Relaxed structures from a DFT study of an ordered monolayer of the phosphonic acid C6H2F5O3P (R-PO(OH)2 → RPO3H* + ½ H2, R = pentafluorophenyl) on bare Cu(111)

They can include metastable forms, forms that only their symmetry keeps from distorting, and reference structures, such as a clean host or a free molecule. Many lattices were held, and may come from another functional. Learned potentials proposed many of the starting structures, and made any amorphous part.

A free molecule (6 C, 5 F, 2 H, 3 O and 1 P atoms), relaxed in rev-vdW-DF2:
17
pbc="F F F"
O 1.449 0.52 -2.541
P 0.199 -0.363 -2.097
O 0.212 -1.803 -2.394
O -0.923 0.534 -2.784
C 0.022 -0.072 -0.305
C -1.228 0.037 0.307
F -2.362 -0.018 -0.437
C -1.374 0.183 1.683
F -2.595 0.29 2.239
C -0.238 0.211 2.492
F -0.363 0.345 3.822
C 1.027 0.089 1.918
F 2.124 0.107 2.699
C 1.134 -0.055 0.539
F 2.384 -0.193 0.021
H 2.304 0.128 -2.28
H -1.77 0.06 -2.883

A free molecule (6 C, 5 F, 2 H, 3 O and 1 P atoms), relaxed in rev-vdW-DF2:
17
pbc="F F F"
O 0.954 1.372 -2.331
P -0.011 0.107 -2.072
O -1.296 0.179 -2.782
O 0.955 -1.128 -2.371
C -0.116 -0.033 -0.268
C -1.341 -0.181 0.396
F -2.502 -0.264 -0.279
C -1.414 -0.254 1.787
F -2.604 -0.393 2.403
C -0.248 -0.185 2.546
F -0.314 -0.252 3.886
C 0.987 -0.045 1.915
F 2.113 0.019 2.651
C 1.037 0.029 0.526
F 2.251 0.163 -0.047
H 0.436 2.142 -2.637
H 1.114 -1.277 -3.324

A free molecule (6 C, 5 F, 2 H, 3 O and 1 P atoms), relaxed in rev-vdW-DF2:
17
pbc="F F F"
O -0.159 1.098 -2.605
P 0.287 -0.359 -2.083
O 1.566 -0.865 -2.585
O -0.95 -1.301 -2.439
C 0.188 -0.139 -0.278
C 1.303 -0.253 0.561
F 2.524 -0.53 0.071
C 1.199 -0.077 1.942
F 2.287 -0.192 2.727
C -0.035 0.224 2.514
F -0.138 0.399 3.842
C -1.165 0.348 1.705
F -2.359 0.642 2.255
C -1.031 0.167 0.335
F -2.154 0.298 -0.427
H 0.464 1.446 -3.271
H -1.828 -0.906 -2.265

A slab (12 C, 40 Cu, 10 F, 2 H, 6 O and 2 P atoms), relaxed in rev-vdW-DF2 with the first 20 atoms held:
72
Lattice="10.07 4.3604 0 -2.5175 4.3604 0 0 0 36" pbc="T T F"
Cu 0 1.453 1
Cu 2.518 1.453 1
Cu -1.259 3.634 1
Cu 1.259 3.634 1
Cu 3.776 3.634 1
Cu 6.294 3.634 1
Cu 2.518 5.814 1
Cu 5.035 5.814 1
Cu 7.553 5.814 1
Cu 6.294 7.994 1
Cu 1.259 0.727 3.055
Cu 0 2.907 3.055
Cu 2.517 2.907 3.055
Cu 5.035 2.907 3.055
Cu 1.259 5.087 3.055
Cu 3.776 5.087 3.055
Cu 6.294 5.087 3.055
Cu 8.811 5.087 3.055
Cu 5.035 7.267 3.055
Cu 7.553 7.267 3.055
Cu 3.767 2.186 5.112
Cu 0.01 4.367 5.138
Cu 2.501 4.358 5.128
Cu 5.043 4.366 5.129
Cu 10.062 4.372 5.132
Cu 6.295 6.55 5.111
Cu 8.81 6.529 5.144
Cu 3.776 6.573 5.137
Cu 1.243 2.184 5.177
Cu 7.533 4.371 5.175
Cu -1.241 3.647 7.127
Cu 2.523 5.825 7.144
Cu 5.006 5.83 7.141
Cu 2.555 1.471 7.197
Cu 3.772 3.65 7.151
Cu 7.556 5.85 7.208
Cu 6.276 7.995 7.177
Cu -0.009 1.422 7.282
Cu 1.268 3.649 7.286
Cu 6.27 3.637 7.334
O 6.926 6.39 9.07
O 5.995 3.997 9.303
O 0.089 1.207 9.428
O 2.634 1.541 9.492
O 1.169 3.546 9.466
H 0.412 4.944 9.69
F 3.685 5.548 9.901
P 1.207 2.105 9.951
P 6.672 5.18 9.99
H 8.855 5.048 10.227
O 8.01 4.734 10.693
C 4.231 5.985 11.06
C 5.591 5.768 11.329
F 4.621 2.555 11.627
F -1.533 4.008 11.67
C 1.232 2.019 11.758
C 3.392 6.665 11.939
F 1.559 4.372 12.049
C 1.118 0.781 12.404
C 1.442 3.132 12.576
C 6.056 6.216 12.573
F 7.337 6.021 12.96
C 3.897 7.107 13.159
C 5.23 6.874 13.483
C 1.188 0.654 13.787
C 1.529 3.033 13.962
F 5.606 3.397 14.02
F -1.426 3.808 14.377
C 1.396 1.789 14.572
F 1.718 4.139 14.71
F 5.714 7.291 14.67
F 1.472 1.678 15.905

A slab (12 C, 40 Cu, 10 F, 2 H, 6 O and 2 P atoms), relaxed in rev-vdW-DF2 with the first 20 atoms held:
72
Lattice="10.07 4.3604 0 -2.5175 4.3604 0 0 0 36" pbc="T T F"
Cu 0 1.453 1
Cu 2.518 1.453 1
Cu -1.259 3.634 1
Cu 1.259 3.634 1
Cu 3.776 3.634 1
Cu 6.294 3.634 1
Cu 2.518 5.814 1
Cu 5.035 5.814 1
Cu 7.553 5.814 1
Cu 6.294 7.994 1
Cu 1.259 0.727 3.055
Cu 0 2.907 3.055
Cu 2.517 2.907 3.055
Cu 5.035 2.907 3.055
Cu 1.259 5.087 3.055
Cu 3.776 5.087 3.055
Cu 6.294 5.087 3.055
Cu 8.811 5.087 3.055
Cu 5.035 7.267 3.055
Cu 7.553 7.267 3.055
Cu -0.003 0.017 5.136
Cu 1.238 2.184 5.127
Cu 3.783 2.193 5.109
Cu -0.002 4.37 5.105
Cu 2.516 4.385 5.126
Cu 5.039 4.379 5.144
Cu 7.549 4.385 5.145
Cu 3.778 6.543 5.162
Cu 6.285 6.536 5.167
Cu 8.806 6.536 5.161
Cu 2.506 1.475 7.141
Cu 3.754 3.645 7.148
Cu -1.225 3.667 7.149
Cu 1.26 3.641 7.16
Cu 6.312 3.652 7.178
Cu 2.458 5.822 7.229
Cu 6.292 8.017 7.157
Cu 0.03 1.455 7.291
Cu 5.017 5.806 7.298
Cu 7.549 5.847 7.287
O 2.189 6.063 9.227
O 7.559 6.267 9.273
O 0.022 1.427 9.42
O 4.721 5.555 9.393
O 6.451 3.545 9.671
O -0.794 3.772 9.693
H 5.751 4.271 9.764
H -1.514 4.481 9.778
P -1.176 2.234 9.914
P 3.528 6.376 9.88
F 2.94 3.788 11.192
F 6.51 7.322 11.637
C 3.297 6.102 11.655
C 8.716 6.392 11.711
F 0.849 1.134 12.028
C 2.977 4.806 12.084
F 6.108 4.031 12.316
C 7.524 6.768 12.345
C -0.346 1.519 12.536
C 5.839 2.739 12.633
C 2.694 4.513 13.414
C 7.328 6.617 13.713
F 2.385 3.254 13.793
C -0.518 1.36 13.909
C 5.57 2.47 13.973
F 6.162 6.994 14.284
C 2.735 5.533 14.366
C 8.346 6.086 14.503
F 0.473 0.84 14.664
F 5.606 3.465 14.885
F 2.467 5.261 15.652
F 8.166 5.933 15.822

A slab (12 C, 40 Cu, 10 F, 2 H, 6 O and 2 P atoms), relaxed in rev-vdW-DF2 with the first 20 atoms held:
72
Lattice="10.07 4.3604 0 -2.5175 4.3604 0 0 0 36" pbc="T T F"
Cu 0 1.453 1
Cu 2.518 1.453 1
Cu -1.259 3.634 1
Cu 1.259 3.634 1
Cu 3.776 3.634 1
Cu 6.294 3.634 1
Cu 2.518 5.814 1
Cu 5.035 5.814 1
Cu 7.553 5.814 1
Cu 6.294 7.994 1
Cu 1.259 0.727 3.055
Cu 0 2.907 3.055
Cu 2.517 2.907 3.055
Cu 5.035 2.907 3.055
Cu 1.259 5.087 3.055
Cu 3.776 5.087 3.055
Cu 6.294 5.087 3.055
Cu 8.811 5.087 3.055
Cu 5.035 7.267 3.055
Cu 7.553 7.267 3.055
Cu 0.01 0.015 5.139
Cu 1.246 2.184 5.13
Cu 3.791 2.194 5.143
Cu -0.006 4.365 5.112
Cu 5.025 4.38 5.102
Cu 7.549 4.384 5.125
Cu 3.763 6.544 5.149
Cu 6.3 6.538 5.143
Cu 2.518 4.39 5.151
Cu 8.811 6.538 5.186
Cu 6.307 3.67 7.119
Cu 6.292 8.016 7.138
Cu 2.524 1.468 7.151
Cu 1.255 3.645 7.156
Cu -1.23 3.654 7.205
Cu 3.736 3.655 7.171
Cu 5.026 5.873 7.193
Cu 0.034 1.45 7.289
Cu 7.542 5.841 7.302
Cu 2.487 5.82 7.352
O 4.943 4.229 8.779
O 2.515 6.108 9.438
O 0.023 1.359 9.476
O -1.076 3.586 9.526
O 7.528 5.826 9.492
H -1.746 4.334 9.724
P 5.336 3.17 9.847
H 7.171 4.32 9.992
P 8.844 6.426 9.985
F 2.395 3.222 10.102
O 6.859 3.368 10.186
C 3.002 3.725 11.198
C 4.395 3.657 11.319
F 6.64 7.429 11.75
C 8.817 6.459 11.795
F 0.868 4.43 11.979
F 0.957 1.209 12.054
C 2.201 4.33 12.158
C 4.951 4.182 12.493
C 7.695 6.966 12.461
C -0.185 1.688 12.599
F 6.286 4.149 12.725
C 2.787 4.862 13.305
C 4.166 4.772 13.483
C 7.619 7.049 13.847
C -0.232 1.76 13.988
F 2.019 5.459 14.236
F 6.522 7.555 14.445
F 4.731 5.256 14.606
C 8.698 6.617 14.618
F 0.816 1.341 14.727
F 8.641 6.686 15.955

A slab (12 C, 40 Cu, 10 F, 2 H, 6 O and 2 P atoms), relaxed in rev-vdW-DF2 with the first 20 atoms held:
72
Lattice="-7.5525 4.3604 0 -5.035 -4.3604 0 0 0 36" pbc="T T F"
Cu -5.035 -2.907 1
Cu -8.811 -0.727 1
Cu -6.294 -0.727 1
Cu -3.776 -0.727 1
Cu -1.259 -0.727 1
Cu -10.07 1.453 1
Cu -7.552 1.453 1
Cu -5.035 1.453 1
Cu -2.518 1.453 1
Cu -6.294 3.634 1
Cu -7.553 -1.453 3.055
Cu -5.035 -1.453 3.055
Cu -2.518 -1.453 3.055
Cu -11.329 0.727 3.055
Cu -8.811 0.727 3.055
Cu -6.294 0.727 3.055
Cu -3.776 0.727 3.055
Cu -1.259 0.727 3.055
Cu -7.552 2.907 3.055
Cu -5.035 2.907 3.055
Cu -5.056 -4.346 5.143
Cu -3.813 -2.171 5.146
Cu -10.085 0.007 5.111
Cu -2.542 0.001 5.13
Cu -8.812 2.182 5.128
Cu -3.806 2.179 5.145
Cu -6.306 -2.163 5.157
Cu -7.559 0.016 5.171
Cu -5.066 0.012 5.206
Cu -6.306 2.174 5.172
Cu -11.319 -0.698 7.162
Cu -8.847 -0.713 7.175
Cu -3.781 -0.741 7.239
Cu -1.306 -0.718 7.184
Cu -2.551 1.436 7.174
Cu -10.091 1.46 7.161
Cu -5.052 -2.932 7.268
Cu -6.348 -0.726 7.274
Cu -7.597 1.488 7.271
Cu -5.02 1.459 7.331
O -7.586 1.991 9.208
O -6.699 -1.043 9.261
O -5.165 -3.102 9.374
O -5.04 1.564 9.486
O -10.931 -0.493 9.706
H -11.681 0.213 9.726
O -4.225 -0.836 9.916
H -4.472 0.157 9.883
P -6.283 2.343 9.914
P -5.539 -1.733 9.952
F -8.685 3.334 11.394
F -8.098 -0.913 11.608
C -5.942 -1.972 11.703
C -6.635 2.137 11.686
F -3.829 -3.034 12.017
F -4.61 0.965 12.215
C -7.847 2.635 12.191
C -7.14 -1.563 12.301
C -5.01 -2.612 12.532
C -5.804 1.482 12.598
C -8.227 2.467 13.518
C -7.394 -1.788 13.654
C -5.247 -2.86 13.877
C -6.159 1.303 13.934
F -1.845 -1.391 13.966
F -8.546 -1.351 14.208
C -6.454 -2.445 14.443
C -7.378 1.793 14.397
F -4.333 -3.503 14.633
F -5.334 0.646 14.776
F -6.702 -2.671 15.742
F -7.729 1.624 15.68

A slab (6 C, 24 Cu, 5 F, 1 H, 3 O and 1 P atoms), relaxed in rev-vdW-DF2 with the first 12 atoms held:
40
Lattice="5.035 4.3604 0 -2.5175 4.3604 0 0 0 36" pbc="T T F"
Cu 0 1.453 1
Cu -1.259 3.634 1
Cu 1.259 3.634 1
Cu 3.776 3.634 1
Cu 0 5.814 1
Cu 2.518 5.814 1
Cu 0 2.907 3.055
Cu 2.518 2.907 3.055
Cu -1.259 5.087 3.055
Cu 1.259 5.087 3.055
Cu 3.776 5.087 3.055
Cu 2.518 7.267 3.055
Cu 1.264 2.189 5.137
Cu 0.015 4.362 5.118
Cu 5.026 4.353 5.14
Cu 3.773 6.529 5.127
Cu 2.53 4.348 5.152
Cu 1.264 6.551 5.154
Cu 0.015 1.453 7.191
Cu -1.24 3.627 7.169
Cu 1.257 3.6 7.222
Cu -0.022 5.818 7.172
Cu 2.548 5.825 7.177
Cu 3.833 3.629 7.33
O 1.581 4.837 8.874
O 3.826 3.799 9.59
P 2.648 4.671 9.982
H 2.459 6.855 10.221
F 1.774 1.821 10.283
O 3.12 6.123 10.408
C 1.374 2.594 11.323
C 1.755 3.942 11.386
F 0.255 0.685 12.205
C 0.584 1.991 12.294
C 1.285 4.669 12.487
F 1.563 5.988 12.632
C 0.128 2.747 13.372
C 0.484 4.091 13.47
F -0.652 2.184 14.307
F 0.029 4.831 14.502

A slab (6 C, 24 Cu, 5 F, 1 H, 3 O and 1 P atoms), relaxed in rev-vdW-DF2 with the first 12 atoms held:
40
Lattice="5.035 4.3604 0 -2.5175 4.3604 0 0 0 36" pbc="T T F"
Cu 0 1.453 1
Cu -1.259 3.634 1
Cu 1.259 3.634 1
Cu 3.776 3.634 1
Cu 0 5.814 1
Cu 2.518 5.814 1
Cu 0 2.907 3.055
Cu 2.518 2.907 3.055
Cu -1.259 5.087 3.055
Cu 1.259 5.087 3.055
Cu 3.776 5.087 3.055
Cu 2.518 7.267 3.055
Cu 0.006 0.011 5.124
Cu -1.239 2.168 5.126
Cu 2.506 4.344 5.137
Cu 0.014 4.36 5.147
Cu 1.259 6.537 5.112
Cu 1.252 2.179 5.184
Cu -1.256 3.621 7.145
Cu 3.785 3.621 7.154
Cu 0.035 5.823 7.199
Cu 2.53 5.822 7.154
Cu -0.017 1.42 7.286
Cu 1.271 3.654 7.295
O 0.078 1.241 9.323
O 1.145 3.592 9.449
O 0.106 5.964 9.56
H 0.38 4.996 9.719
P 1.15 2.138 9.91
F -1.774 4.037 11.582
C 1.019 2.047 11.717
F 1.355 4.396 12.084
C 0.794 0.806 12.327
C 1.13 3.152 12.569
C 0.653 0.665 13.703
C 1.002 3.036 13.951
F -2.08 3.81 14.251
C 0.758 1.788 14.523
F 1.097 4.127 14.739
F 0.633 1.668 15.852

A slab (6 C, 24 Cu, 5 F, 1 H, 3 O and 1 P atoms), relaxed in rev-vdW-DF2 with the first 12 atoms held:
40
Lattice="5.035 4.3604 0 -2.5175 4.3604 0 0 0 36" pbc="T T F"
Cu 0 1.453 1
Cu -1.259 3.634 1
Cu 1.259 3.634 1
Cu 3.776 3.634 1
Cu 0 5.814 1
Cu 2.518 5.814 1
Cu 0 2.907 3.055
Cu 2.518 2.907 3.055
Cu -1.259 5.087 3.055
Cu 1.259 5.087 3.055
Cu 3.776 5.087 3.055
Cu 2.518 7.267 3.055
Cu -1.252 2.194 5.138
Cu 1.271 2.172 5.133
Cu -2.499 4.345 5.138
Cu 2.523 4.357 5.109
Cu 1.25 6.525 5.14
Cu -0.012 4.362 5.173
Cu 0.008 1.444 7.155
Cu 1.281 3.636 7.162
Cu 3.786 3.649 7.174
Cu 2.532 5.791 7.17
Cu -1.261 3.597 7.321
Cu 0.025 5.836 7.281
O -0.14 5.967 9.271
O -1.21 3.585 9.353
P -0.513 4.725 10.067
F 3.978 4.258 10.627
O 0.78 4.095 10.76
H 1.455 4.744 11.053
C 0.955 0.931 11.442
C 4.624 5.023 11.536
F 0.272 6.51 12.344
C 1.49 1.778 12.419
F 2.528 5.264 12.635
C 3.849 5.552 12.565
C -0.621 2.025 13.524
C 0.738 2.318 13.455
F 1.295 3.15 14.358
F -1.386 2.557 14.494

A slab (6 C, 24 Cu, 5 F, 1 H, 3 O and 1 P atoms), relaxed in rev-vdW-DF2 with the first 12 atoms held:
40
Lattice="5.035 4.3604 0 -2.5175 4.3604 0 0 0 36" pbc="T T F"
Cu 0 1.453 1
Cu -1.259 3.634 1
Cu 1.259 3.634 1
Cu 3.776 3.634 1
Cu 0 5.814 1
Cu 2.518 5.814 1
Cu 0 2.907 3.055
Cu 2.518 2.907 3.055
Cu -1.259 5.087 3.055
Cu 1.259 5.087 3.055
Cu 3.776 5.087 3.055
Cu 2.518 7.267 3.055
Cu 0.008 0.015 5.135
Cu -1.239 2.166 5.135
Cu 2.509 4.346 5.14
Cu 0.014 4.353 5.132
Cu 1.265 6.538 5.108
Cu 1.249 2.184 5.172
Cu -1.252 3.626 7.152
Cu 3.79 3.611 7.168
Cu 0.023 5.817 7.16
Cu 2.527 5.83 7.172
Cu -0.003 1.418 7.313
Cu 1.283 3.655 7.284
O 0.006 1.401 9.343
O 1.102 3.771 9.276
P 0.71 2.531 10.067
F 2.677 6.429 10.625
O 1.993 1.885 10.765
H 2.677 2.525 11.055
C -0.34 3.094 11.442
C 3.328 7.187 11.538
F 1.499 4.301 12.348
C 0.198 3.932 12.423
F 1.236 7.419 12.645
C 2.558 7.708 12.574
C -1.909 4.175 13.537
C -0.549 4.466 13.466
F 0.013 5.293 14.37
F -0.152 0.341 14.513

A slab (6 C, 28 Cu, 5 F, 1 H, 3 O and 1 P atoms), relaxed in rev-vdW-DF2 with the first 14 atoms held:
44
Lattice="5.035 4.3604 0 -6.2938 2.1802 0 0 0 36" pbc="T T F"
Cu -2.518 1.453 1
Cu 0 1.453 1
Cu -3.776 3.634 1
Cu -1.259 3.634 1
Cu 1.259 3.634 1
Cu 3.776 3.634 1
Cu 0 5.814 1
Cu -1.259 0.727 3.055
Cu -5.035 2.907 3.055
Cu -2.518 2.907 3.055
Cu 0 2.907 3.055
Cu 2.517 2.907 3.055
Cu -1.259 5.087 3.055
Cu 1.259 5.087 3.055
Cu -3.775 2.174 5.137
Cu -1.256 2.173 5.141
Cu 1.269 2.16 5.135
Cu -0.008 4.336 5.145
Cu 2.528 4.337 5.131
Cu -1.276 6.507 5.147
Cu -2.509 4.336 5.188
Cu -2.523 1.43 7.185
Cu 0.014 1.401 7.191
Cu 1.263 3.625 7.172
Cu 0.018 5.796 7.206
Cu -3.793 3.599 7.253
Cu -1.205 3.575 7.284
Cu 3.794 3.634 7.275
O 2.977 2.745 9.061
O -1.219 3.428 9.337
P -2.359 4.182 9.989
O -3.253 3.195 10.881
F 2.841 4.789 10.903
H -2.793 2.349 11.073
C -1.673 5.376 11.185
C 3.986 4.395 11.524
F 0.207 3.959 11.637
C -0.497 5.082 11.893
C -0.571 0.881 12.519
F -1.248 2.007 12.835
C 0.002 5.915 12.89
C 0.593 0.554 13.207
F 1.135 5.59 13.547
F 1.065 1.366 14.165

A slab (6 C, 28 Cu, 5 F, 1 H, 3 O and 1 P atoms), relaxed in rev-vdW-DF2 with the first 14 atoms held:
44
Lattice="5.035 4.3604 0 -6.2938 2.1802 0 0 0 36" pbc="T T F"
Cu -2.518 1.453 1
Cu 0 1.453 1
Cu -3.776 3.634 1
Cu -1.259 3.634 1
Cu 1.259 3.634 1
Cu 3.776 3.634 1
Cu 0 5.814 1
Cu -1.259 0.727 3.055
Cu -5.035 2.907 3.055
Cu -2.518 2.907 3.055
Cu 0 2.907 3.055
Cu 2.517 2.907 3.055
Cu -1.259 5.087 3.055
Cu 1.259 5.087 3.055
Cu -3.778 2.178 5.134
Cu -1.263 2.161 5.119
Cu 1.261 2.163 5.144
Cu 0.016 4.332 5.146
Cu -1.266 6.513 5.141
Cu 2.519 4.33 5.175
Cu -2.525 4.356 5.159
Cu -2.526 1.447 7.213
Cu -0.034 1.431 7.169
Cu -3.796 3.583 7.241
Cu -1.268 3.595 7.186
Cu 0.024 5.778 7.188
Cu 1.237 3.622 7.277
Cu 3.824 3.626 7.278
O 1.62 2.464 9.055
O 3.971 3.522 9.326
P 2.748 2.916 9.981
F -0.207 3.363 10.907
O -3.139 3.825 10.868
H -2.174 3.796 11.053
C 2.065 4.104 11.183
C 0.71 4.154 11.528
F -0.798 0.653 11.63
C 2.914 4.968 11.893
C 0.223 4.983 12.533
C -2.586 1.448 12.901
F -1.089 4.96 12.853
C -3.941 1.458 13.224
F -1.733 2.256 13.563
F -4.401 2.262 14.195

A slab (6 C, 28 Cu, 5 F, 1 H, 3 O and 1 P atoms), relaxed in rev-vdW-DF2 with the first 14 atoms held:
44
Lattice="5.035 4.3604 0 -6.2938 2.1802 0 0 0 36" pbc="T T F"
Cu -2.518 1.453 1
Cu 0 1.453 1
Cu -3.776 3.634 1
Cu -1.259 3.634 1
Cu 1.259 3.634 1
Cu 3.776 3.634 1
Cu 0 5.814 1
Cu -1.259 0.727 3.055
Cu -5.035 2.907 3.055
Cu -2.518 2.907 3.055
Cu 0 2.907 3.055
Cu 2.517 2.907 3.055
Cu -1.259 5.087 3.055
Cu 1.259 5.087 3.055
Cu -3.772 2.178 5.149
Cu -2.528 4.33 5.147
Cu 0.001 4.342 5.114
Cu 2.518 4.337 5.121
Cu -1.256 6.533 5.15
Cu 1.26 2.144 5.188
Cu -1.244 2.154 5.155
Cu -2.525 1.408 7.194
Cu -1.234 3.623 7.189
Cu 1.267 3.632 7.191
Cu 3.772 3.606 7.191
Cu -0.002 5.769 7.189
Cu -0.022 1.424 7.305
Cu -3.74 3.597 7.311
O -0.044 1.529 9.309
O -3.738 3.557 9.321
P 1.252 1.384 10.091
O -5.094 2.225 10.974
H -0.975 6.255 11.113
F -2.58 5.159 11.177
C 1.326 2.724 11.325
F -1.046 2.66 11.631
C 2.522 3.317 11.744
C 0.161 3.159 11.974
C 2.574 4.262 12.764
C 0.185 4.108 12.993
F 3.759 4.774 13.159
C 1.398 4.667 13.388
F -0.957 4.494 13.597
F 1.432 5.592 14.361

A slab (6 C, 28 Cu, 5 F, 1 H, 3 O and 1 P atoms), relaxed in rev-vdW-DF2 with the first 14 atoms held:
44
Lattice="5.035 4.3604 0 -6.2938 2.1802 0 0 0 36" pbc="T T F"
Cu -2.518 1.453 1
Cu 0 1.453 1
Cu -3.776 3.634 1
Cu -1.259 3.634 1
Cu 1.259 3.634 1
Cu 3.776 3.634 1
Cu 0 5.814 1
Cu -1.259 0.727 3.055
Cu -5.035 2.907 3.055
Cu -2.518 2.907 3.055
Cu 0 2.907 3.055
Cu 2.517 2.907 3.055
Cu -1.259 5.087 3.055
Cu 1.259 5.087 3.055
Cu -3.774 2.162 5.115
Cu -1.255 2.156 5.122
Cu -2.509 4.359 5.149
Cu -1.267 6.511 5.147
Cu 1.264 2.174 5.151
Cu 0.018 4.335 5.153
Cu 2.521 4.326 5.185
Cu 0.007 1.428 7.193
Cu -2.503 1.455 7.19
Cu -3.77 3.589 7.192
Cu -1.261 3.59 7.194
Cu 0.032 5.803 7.187
Cu 1.243 3.604 7.303
Cu 3.821 3.598 7.306
O 3.837 3.655 9.315
O 1.237 3.819 9.301
P 2.534 3.678 10.085
O 2.479 2.35 10.983
F -0.035 0.924 11.14
H 1.563 2.024 11.132
C 2.613 5.034 11.302
F 0.242 4.98 11.617
C -1.223 1.265 11.713
C 1.452 5.476 11.954
C -1.162 2.211 12.731
C -3.55 2.064 12.973
F 0.027 2.718 13.118
C -2.333 2.618 13.364
F -4.689 2.456 13.581
F -2.29 3.539 14.339
